Relaxed structures: P4/nmm PrSF(001) on Pm-3m BaSnO3(100)

5 cells of PrSF(001) on 5 of BaSnO3(100), with [1-20] along [012]; the film is strained by +3.8% and +3.8% in the plane and −4.2% along its normal. The learned potential PET-MAD placed the film on the substrate, for up to three pairs of terminations. DFT then relaxed up to 6 Å on each side of the interface, with the rest of the substrate held and the rest of the film rigid, and the same atoms of each slab alone.

The interface (25 Ba, 30 F, 75 O, 30 Pr, 30 S and 25 Sn atoms), relaxed in r2SCAN+rVV10:
215
Lattice="4.1233 8.2465 0 -8.2465 4.1233 0 0 0 53.76" pbc="T T F"
O -2.065 2.06 7.202
O -6.188 6.183 7.202
O -2.065 6.183 7.202
O 2.059 6.183 7.202
O -2.065 10.307 7.202
Ba -8.245 4.122 7.326
Ba -4.122 4.122 7.326
Ba 0.001 4.122 7.326
Ba -4.122 8.245 7.326
Ba 0.001 8.245 7.326
Sn -2.063 2.059 9.241
Sn -6.186 6.183 9.241
Sn -2.063 6.183 9.241
Sn 2.061 6.183 9.241
Sn -2.063 10.306 9.241
O 0 2.06 9.262
O -6.184 4.122 9.262
O -2.061 4.122 9.262
O -4.123 6.183 9.262
O 0 6.183 9.262
O -6.184 8.245 9.262
O -2.061 8.245 9.262
O 2.062 8.245 9.262
O -4.123 10.307 9.262
O 0 10.307 9.262
O -2.063 2.062 11.312
Ba -4.126 4.12 11.341
Ba -0.003 4.12 11.341
O -6.186 6.185 11.312
O -2.063 6.185 11.312
O 2.061 6.185 11.312
Ba -4.126 8.244 11.341
Ba -0.002 8.244 11.341
Ba 4.121 8.244 11.341
O -2.063 10.309 11.312
O -4.123 2.062 13.375
Sn -2.062 2.062 13.375
O 0 2.062 13.375
O -6.185 4.123 13.375
O -2.062 4.123 13.375
O 2.062 4.123 13.375
Sn -6.185 6.185 13.375
O -4.123 6.185 13.375
Sn -2.062 6.185 13.375
O 0 6.185 13.375
Sn 2.062 6.185 13.375
O -2.062 8.247 13.375
O 2.062 8.246 13.375
O -4.123 10.308 13.375
Sn -2.062 10.308 13.375
Ba 0 0 15.437
O -2.062 2.062 15.437
Ba -4.123 4.123 15.437
Ba 0 4.123 15.437
O -6.185 6.185 15.437
O -2.062 6.185 15.437
O 2.062 6.185 15.437
Ba -4.123 8.246 15.437
Ba 0 8.246 15.437
O -2.062 10.308 15.437
O -4.123 2.062 17.498
Sn -2.062 2.062 17.498
O 0 2.062 17.498
O -6.185 4.123 17.498
O -2.062 4.123 17.498
O 2.062 4.123 17.498
Sn -6.185 6.185 17.498
O -4.123 6.185 17.498
Sn -2.062 6.185 17.498
O 0 6.185 17.498
Sn 2.062 6.185 17.498
O -2.062 8.247 17.498
O 2.062 8.246 17.498
O -4.123 10.308 17.498
Sn -2.062 10.308 17.498
Ba 0 0 19.56
O -2.062 2.062 19.56
Ba -4.123 4.123 19.56
Ba 0 4.123 19.56
O -6.185 6.185 19.56
O -2.062 6.185 19.56
O 2.062 6.185 19.56
Ba -4.123 8.246 19.56
Ba 0 8.246 19.56
O -2.062 10.308 19.56
Sn 2.059 6.185 21.544
Sn -2.048 2.06 21.637
O 0.003 2.057 21.568
O -6.214 4.115 21.621
O -2.026 4.124 21.599
Sn -6.187 6.189 21.646
O -4.128 6.209 21.617
Sn -2.062 6.191 21.64
O 0.045 6.204 21.64
O -2.059 8.249 21.552
O 2.078 8.205 21.646
Sn -2.074 10.303 21.631
O 0.003 10.28 21.594
O 2.055 4.172 21.67
O -4.171 10.295 21.678
Ba -4.08 4.112 23.633
Ba -0.04 8.293 23.6
O -2.036 1.942 23.674
Ba 0.001 4.113 23.719
O -1.904 6.22 23.655
O -6.253 6.327 23.668
Ba 4.116 8.236 23.706
O -2.157 10.208 23.665
Ba -4.154 8.259 23.794
O 1.987 6.231 24.343
O -6.153 3.977 25.332
O -4.21 6.14 25.325
O 0.003 1.988 25.425
O -2.041 4.239 25.416
O -1.944 8.197 25.423
O -3.97 2.096 25.505
Sn -1.819 10.217 25.746
Sn -1.956 2.248 25.807
Sn -6.219 5.917 25.753
Sn -2.244 6.233 25.781
Sn 1.671 6.591 26.245
O -0.285 6.264 26.638
O 2.218 8.508 26.568
O -6.258 7.563 26.832
O -3.471 10.058 26.796
S -1.307 3.243 28.183
S -3.281 6.587 28.176
S -6.696 4.461 28.329
S -0.337 9.323 28.422
S 2.217 5.997 28.454
Pr -6.428 7.19 29.018
Pr -3.11 9.713 28.983
Pr -0.659 6.4 29.112
Pr 2.622 8.851 29.086
Pr -3.968 3.866 29.271
F 0.531 4.685 30.538
F -4.759 8.424 30.509
F 0.119 1.853 30.623
F -2.248 5.069 30.632
F -5.084 5.619 30.645
F 1.004 7.596 30.643
F -4.369 11.328 30.585
F -2.718 2.219 30.696
F -1.924 7.954 30.653
F -1.528 10.962 30.692
Pr -6.857 4.333 32.128
Pr -0.266 9.242 32.13
Pr -1.059 3.467 32.162
Pr 2.246 5.95 32.152
Pr -3.525 6.793 32.153
S -3.952 3.892 32.931
S -0.653 6.366 32.931
S -6.426 7.191 32.931
S 2.645 8.84 32.931
S -3.127 9.665 32.931
S -1.065 3.479 35
S -6.837 4.304 35
S 2.234 5.953 35
S -3.539 6.778 35
S -0.24 9.252 35
Pr -3.953 3.892 35.775
Pr -0.654 6.365 35.775
Pr -6.426 7.19 35.775
Pr 2.645 8.839 35.775
Pr -3.128 9.664 35.775
F 0.17 1.829 37.284
F -2.716 2.243 37.286
F 0.583 4.717 37.286
F -2.304 5.128 37.284
F -5.19 5.542 37.286
F 0.995 7.602 37.284
F -1.891 8.016 37.286
F -4.778 8.426 37.284
F -1.479 10.9 37.284
F -4.365 11.314 37.286
Pr -1.065 3.481 38.793
Pr -6.838 4.306 38.793
Pr 2.233 5.955 38.793
Pr -3.539 6.779 38.793
Pr -0.24 9.253 38.793
S -3.952 3.892 39.569
S -0.653 6.366 39.569
S -6.426 7.191 39.569
S 2.645 8.84 39.569
S -3.127 9.665 39.569
S -1.065 3.479 41.638
S -6.837 4.304 41.638
S 2.234 5.953 41.638
S -3.539 6.778 41.638
S -0.24 9.252 41.638
Pr -3.955 3.889 42.431
Pr -0.656 6.363 42.431
Pr -6.429 7.188 42.431
Pr 2.643 8.837 42.431
Pr -3.13 9.662 42.431
F 0.173 1.824 43.993
F -2.709 2.241 43.993
F 0.59 4.715 43.993
F -2.301 5.123 43.993
F -5.183 5.54 43.993
F 0.997 7.597 43.993
F -1.884 8.014 43.993
F -4.775 8.421 43.993
F -1.477 10.895 43.993
F -4.358 11.313 43.993
Pr -1.062 3.475 45.566
Pr -6.834 4.3 45.566
Pr 2.237 5.949 45.566
Pr -3.536 6.774 45.566
Pr -0.237 9.248 45.566
S -3.948 3.894 46.426
S -0.649 6.368 46.426
S -6.422 7.193 46.426
S 2.649 8.842 46.426
S -3.123 9.667 46.426

The strained slab of P4/nmm PrSF(001) alone (30 F, 30 Pr and 30 S atoms), relaxed in r2SCAN+rVV10:
90
Lattice="4.1233 8.2465 0 -8.2465 4.1233 0 0 0 32" pbc="T T F"
S -1.054 3.477 6.982
S -6.827 4.302 6.982
S 2.245 5.95 6.981
S -3.528 6.776 6.982
S -0.229 9.25 6.981
Pr -3.941 3.889 7.845
Pr -0.642 6.363 7.845
Pr -6.415 7.188 7.845
Pr 2.657 8.837 7.845
Pr -3.116 9.661 7.845
F 0.182 1.827 9.362
F -2.703 2.239 9.362
F 0.595 4.713 9.363
F -2.291 5.126 9.362
F -5.177 5.538 9.362
F 1.007 7.6 9.363
F -1.879 8.012 9.362
F -4.765 8.424 9.363
F -1.467 10.898 9.363
F -4.353 11.31 9.362
Pr -1.054 3.476 10.864
Pr -6.827 4.301 10.864
Pr 2.244 5.95 10.864
Pr -3.528 6.775 10.864
Pr -0.23 9.249 10.864
S -3.941 3.888 11.65
S -0.642 6.362 11.65
S -6.415 7.187 11.65
S 2.656 8.836 11.65
S -3.116 9.661 11.65
S -1.054 3.476 13.719
S -6.826 4.3 13.719
S 2.245 5.95 13.719
S -3.527 6.774 13.719
S -0.229 9.248 13.719
Pr -3.941 3.888 14.494
Pr -0.643 6.362 14.494
Pr -6.415 7.187 14.494
Pr 2.656 8.836 14.494
Pr -3.117 9.661 14.494
F 0.182 1.825 16.003
F -2.705 2.239 16.005
F 0.594 4.713 16.005
F -2.292 5.124 16.003
F -5.179 5.538 16.005
F 1.006 7.598 16.003
F -1.88 8.012 16.005
F -4.766 8.423 16.003
F -1.468 10.897 16.003
F -4.354 11.311 16.005
Pr -1.054 3.477 17.512
Pr -6.827 4.302 17.512
Pr 2.245 5.951 17.512
Pr -3.528 6.776 17.512
Pr -0.229 9.25 17.512
S -3.941 3.888 18.288
S -0.642 6.362 18.288
S -6.415 7.187 18.288
S 2.656 8.836 18.288
S -3.116 9.661 18.288
S -1.054 3.476 20.357
S -6.826 4.3 20.357
S 2.245 5.95 20.357
S -3.527 6.774 20.357
S -0.229 9.248 20.357
Pr -3.943 3.885 21.15
Pr -0.645 6.36 21.15
Pr -6.418 7.184 21.15
Pr 2.654 8.833 21.15
Pr -3.119 9.658 21.15
F 0.184 1.821 22.712
F -2.697 2.238 22.712
F 0.601 4.712 22.712
F -2.29 5.119 22.712
F -5.171 5.537 22.712
F 1.008 7.593 22.712
F -1.873 8.01 22.712
F -4.764 8.418 22.712
F -1.466 10.892 22.712
F -4.347 11.309 22.712
Pr -1.05 3.472 24.285
Pr -6.823 4.296 24.285
Pr 2.248 5.945 24.285
Pr -3.525 6.77 24.285
Pr -0.226 9.244 24.285
S -3.937 3.891 25.145
S -0.638 6.365 25.145
S -6.411 7.189 25.145
S 2.661 8.838 25.145
S -3.112 9.663 25.145

The interface (25 Ba, 30 F, 75 O, 30 Pr, 30 S and 25 Sn atoms), relaxed in r2SCAN+rVV10:
215
Lattice="4.1233 8.2465 0 -8.2465 4.1233 0 0 0 53.76" pbc="T T F"
Sn -2.063 2.06 7.031
O -0.001 2.059 7.012
O -6.182 4.122 7.012
O -2.059 4.122 7.012
Sn -6.187 6.184 7.031
O -4.124 6.182 7.012
Sn -2.063 6.184 7.031
O -0.001 6.182 7.012
Sn 2.06 6.184 7.031
O -6.182 8.245 7.012
O -2.059 8.245 7.012
O 2.064 8.245 7.012
O -4.124 10.306 7.012
Sn -2.063 10.307 7.031
O -0.001 10.306 7.012
Ba -4.125 4.12 9.004
Ba -0.002 4.12 9.004
Ba -4.125 8.243 9.004
Ba -0.002 8.243 9.004
Ba 4.122 8.243 9.004
O -2.062 2.061 9.057
O -6.185 6.184 9.057
O -2.062 6.184 9.057
O 2.062 6.184 9.057
O -2.062 10.307 9.057
O -4.123 2.061 11.113
Sn -2.061 2.06 11.119
O 0.001 2.061 11.113
O -6.183 4.122 11.114
O -2.059 4.122 11.114
Sn -6.184 6.183 11.119
O -4.123 6.184 11.113
Sn -2.061 6.183 11.119
O 0.001 6.184 11.113
Sn 2.062 6.183 11.119
O -6.183 8.245 11.114
O -2.059 8.245 11.114
O 2.064 8.245 11.114
O -4.122 10.308 11.113
Sn -2.061 10.306 11.119
Ba 0 0 13.174
O -2.062 2.062 13.174
Ba -4.123 4.123 13.174
Ba 0 4.123 13.174
O -6.185 6.185 13.174
O -2.062 6.185 13.174
O 2.062 6.185 13.174
Ba -4.123 8.246 13.174
Ba 0 8.246 13.174
O -2.062 10.308 13.174
O -4.123 2.062 15.235
Sn -2.062 2.062 15.235
O 0 2.062 15.235
O -6.185 4.123 15.235
O -2.062 4.123 15.235
O 2.062 4.123 15.235
Sn -6.185 6.185 15.235
O -4.123 6.185 15.235
Sn -2.062 6.185 15.235
O 0 6.185 15.235
Sn 2.062 6.185 15.235
O -2.062 8.247 15.235
O 2.062 8.246 15.235
O -4.123 10.308 15.235
Sn -2.062 10.308 15.235
Ba 0 0 17.297
O -2.062 2.062 17.297
Ba -4.123 4.123 17.297
Ba 0 4.123 17.297
O -6.185 6.185 17.297
O -2.062 6.185 17.297
O 2.062 6.185 17.297
Ba -4.123 8.246 17.297
Ba 0 8.246 17.297
O -2.062 10.308 17.297
O -4.123 2.062 19.358
Sn -2.062 2.062 19.358
O 0 2.062 19.358
O -6.185 4.123 19.358
O -2.062 4.123 19.358
O 2.062 4.123 19.358
Sn -6.185 6.185 19.358
O -4.123 6.185 19.358
Sn -2.062 6.185 19.358
O 0 6.185 19.358
Sn 2.062 6.185 19.358
O -2.062 8.247 19.358
O 2.062 8.246 19.358
O -4.123 10.308 19.358
Sn -2.062 10.308 19.358
O -2.004 2.081 21.417
Ba -4.111 4.112 21.407
Ba -0.013 4.134 21.407
O 2.08 6.127 21.417
O -6.184 6.185 21.427
O -2.121 6.167 21.417
Ba 0 8.247 21.418
Ba 4.112 8.234 21.407
Ba -4.112 8.259 21.407
O -2.08 10.367 21.417
O -4.136 2.086 23.38
O -2.063 4.123 23.443
O 0.012 6.161 23.379
O -2.087 8.234 23.38
O 2.085 8.259 23.378
O -4.123 10.309 23.443
Sn -2.069 2.057 23.49
Sn -6.186 6.186 23.474
Sn -2.055 6.189 23.49
Sn 2.057 6.192 23.489
Sn -2.058 10.302 23.49
O 0.044 2.081 23.616
O -6.204 4.169 23.62
O -4.169 6.166 23.622
O -6.165 8.202 23.617
O -2.156 2.066 25.487
Ba -4.048 4.076 25.489
Ba -0.075 4.172 25.487
O -1.967 6.178 25.488
O 2.067 6.28 25.486
Ba -0.001 8.247 25.474
Ba 4.075 8.172 25.487
Ba -4.077 8.322 25.488
O -2.067 10.214 25.488
O -6.194 6.191 26.119
Pr -6.199 6.194 28.292
S -0.87 2.554 28.613
S -3.288 5.718 28.612
S -5.724 9.11 28.613
S -2.56 11.527 28.612
S -0.017 8.259 28.733
Pr -3.764 2.927 29.701
Pr -0.394 5.343 29.699
Pr 2.897 7.883 29.699
Pr -2.934 8.636 29.701
F -2.5 1.285 31.096
F -2.08 4.136 31.093
F 1.255 6.618 31.095
F -1.659 6.986 31.095
F -1.291 9.899 31.095
F -4.142 10.321 31.093
F 0.271 0.768 31.162
F 0.738 3.846 31.163
F -4.898 4.425 31.161
F -4.431 7.502 31.162
Pr -0.794 2.489 32.624
Pr -6.619 3.359 32.624
Pr -3.365 5.782 32.624
Pr -5.788 9.035 32.624
Pr -0.018 8.258 32.683
S -3.729 2.898 33.423
S -0.431 5.372 33.423
S -6.203 6.197 33.423
S 2.868 7.846 33.423
S -2.905 8.671 33.423
S -0.842 2.486 35.493
S -6.615 3.31 35.493
S 2.457 4.96 35.493
S -3.316 5.784 35.493
S -0.017 8.258 35.493
Pr -3.73 2.898 36.267
Pr -0.431 5.372 36.267
Pr -6.204 6.197 36.267
Pr 2.867 7.846 36.267
Pr -2.905 8.671 36.267
F 0.393 0.835 37.776
F -2.493 1.249 37.778
F 0.805 3.723 37.778
F -2.081 4.134 37.776
F -4.967 4.548 37.778
F 1.218 6.608 37.776
F -1.668 7.022 37.778
F -4.555 7.433 37.776
F -1.256 9.907 37.776
F -4.143 10.321 37.778
Pr -0.842 2.487 39.285
Pr -6.615 3.312 39.285
Pr 2.456 4.961 39.285
Pr -3.316 5.786 39.285
Pr -0.018 8.26 39.285
S -3.729 2.898 40.061
S -0.431 5.372 40.061
S -6.203 6.197 40.061
S 2.868 7.846 40.061
S -2.905 8.671 40.061
S -0.842 2.486 42.13
S -6.615 3.31 42.13
S 2.457 4.96 42.13
S -3.316 5.784 42.13
S -0.017 8.258 42.13
Pr -3.732 2.896 42.924
Pr -0.433 5.37 42.924
Pr -6.206 6.194 42.924
Pr 2.865 7.843 42.924
Pr -2.907 8.668 42.924
F 0.395 0.831 44.485
F -2.486 1.248 44.486
F 0.813 3.722 44.486
F -2.079 4.129 44.485
F -4.96 4.546 44.486
F 1.22 6.603 44.485
F -1.661 7.021 44.486
F -4.553 7.428 44.485
F -1.254 9.902 44.485
F -4.135 10.319 44.486
Pr -0.839 2.482 46.058
Pr -6.612 3.306 46.058
Pr 2.46 4.955 46.058
Pr -3.313 5.78 46.058
Pr -0.014 8.254 46.058
S -3.725 2.901 46.919
S -0.426 5.375 46.919
S -6.199 6.199 46.919
S 2.872 7.848 46.919
S -2.9 8.673 46.919
